Relaxed structures: Cmcm Gd3NbO7(100) on F-43m ScNiSb(110)

1 cell of Gd3NbO7(100) on 3 of ScNiSb(110), with [001] along [1-1-2]; the film is strained by −0.4% and −1.1% in the plane and +1.4% along its normal. The learned potential PET-MAD placed the film on the substrate, for up to three pairs of terminations. DFT then relaxed up to 6 Å on each side of the interface, with the rest of the substrate held and the rest of the film rigid, and the same atoms of each slab alone.

The strained slab of Cmcm Gd3NbO7(100) alone (30 Gd, 10 Nb and 70 O atoms), relaxed in r2SCAN+rVV10:
110
Lattice="4.2891 6.0657 0 -8.5783 6.0657 0 0 0 32" pbc="T T F"
Gd 1.004 8.184 6.818
Gd -6.194 8.741 6.818
O -1.48 3.317 7.049
O 0.58 1.474 7.052
O 2.905 4.76 7.06
O 0.485 6.099 7.057
O -4.927 7.829 8.203
O -0.264 9.095 8.203
Nb -0.451 2.397 8.332
Nb 1.694 5.43 8.365
O 1.168 3.522 8.49
O 2.219 7.338 8.49
O -2.692 6.248 8.674
O -2.498 10.678 8.674
Gd -4.741 5.432 8.871
Gd -2.593 8.463 8.864
O 0.482 1.498 9.977
O -1.384 3.297 9.975
O 2.864 4.862 9.959
O 0.524 5.997 9.958
Gd 0.825 8.285 10.214
Gd -6.015 8.641 10.215
Gd -1.589 5.489 10.425
Gd -3.601 11.437 10.425
O -3.906 4.41 10.787
O -5.576 6.451 10.787
O -1.37 7.99 10.751
O -3.82 8.935 10.752
Gd -0.45 2.396 12.015
O 1.754 3.103 12.204
O -0.534 4.713 12.246
O 3.922 6.144 12.246
O -3.07 6.519 12.202
O 1.637 7.757 12.202
O -2.119 10.409 12.203
Nb -4.737 5.433 12.255
Gd 1.694 5.43 12.309
Nb -2.593 8.467 12.278
O -3.818 4.496 13.744
O -1.381 7.903 13.675
O -3.808 9.018 13.677
O -5.664 6.363 13.751
Gd -1.651 5.555 13.962
Gd -3.534 11.374 13.962
Gd 0.785 8.381 14.229
Gd -5.97 8.545 14.23
O 2.89 4.84 14.523
O 0.507 6.022 14.515
O 0.473 1.369 14.621
O -1.382 3.429 14.627
Gd -4.74 5.43 15.731
Nb -0.438 2.409 15.949
O 1.207 3.495 15.989
Nb 1.703 5.447 15.981
O -2.569 6.156 15.981
O 2.18 7.378 15.994
O -4.85 7.817 15.985
Gd -2.593 8.463 15.99
O -0.343 9.103 15.984
O -2.621 10.769 15.981
O 2.908 4.87 17.441
O 0.481 5.985 17.443
O 0.471 1.463 17.51
O -1.375 3.33 17.517
Gd 0.755 8.341 17.728
Gd -5.94 8.588 17.728
Gd -1.681 5.512 17.996
Gd -3.504 11.414 17.995
O -1.399 7.873 18.289
O -3.782 9.055 18.281
O -3.816 4.402 18.387
O -5.671 6.462 18.393
Gd -0.45 2.397 19.497
O 1.721 3.123 19.747
Nb -4.727 5.442 19.715
O 3.946 6.07 19.75
O 1.668 7.736 19.747
Nb -2.586 8.48 19.747
O -0.561 4.784 19.751
Gd 1.696 5.43 19.756
O -3.082 6.528 19.755
O -2.109 10.411 19.76
O -3.869 4.439 21.246
O -1.342 8.022 21.201
O -3.845 8.9 21.2
O -5.61 6.421 21.251
Gd -1.574 5.474 21.573
Gd -3.607 11.452 21.57
Gd 0.88 8.346 21.724
Gd -6.067 8.579 21.724
O 2.846 4.813 21.921
O 0.551 6.046 21.92
O 0.487 1.436 22.08
O -1.382 3.354 22.076
Gd -4.739 5.432 23.077
Gd -2.595 8.461 23.072
O -2.47 10.635 23.25
O -2.712 6.287 23.252
O 1.165 3.533 23.426
O 2.221 7.334 23.425
Nb 1.704 5.432 23.526
Nb -0.447 2.398 23.629
O -4.932 7.864 23.729
O -0.255 9.051 23.729
O 2.934 4.785 24.812
O 0.477 6.065 24.826
O 0.63 1.554 24.957
O -1.525 3.232 24.963
Gd 0.992 8.13 25.08
Gd -6.18 8.792 25.078
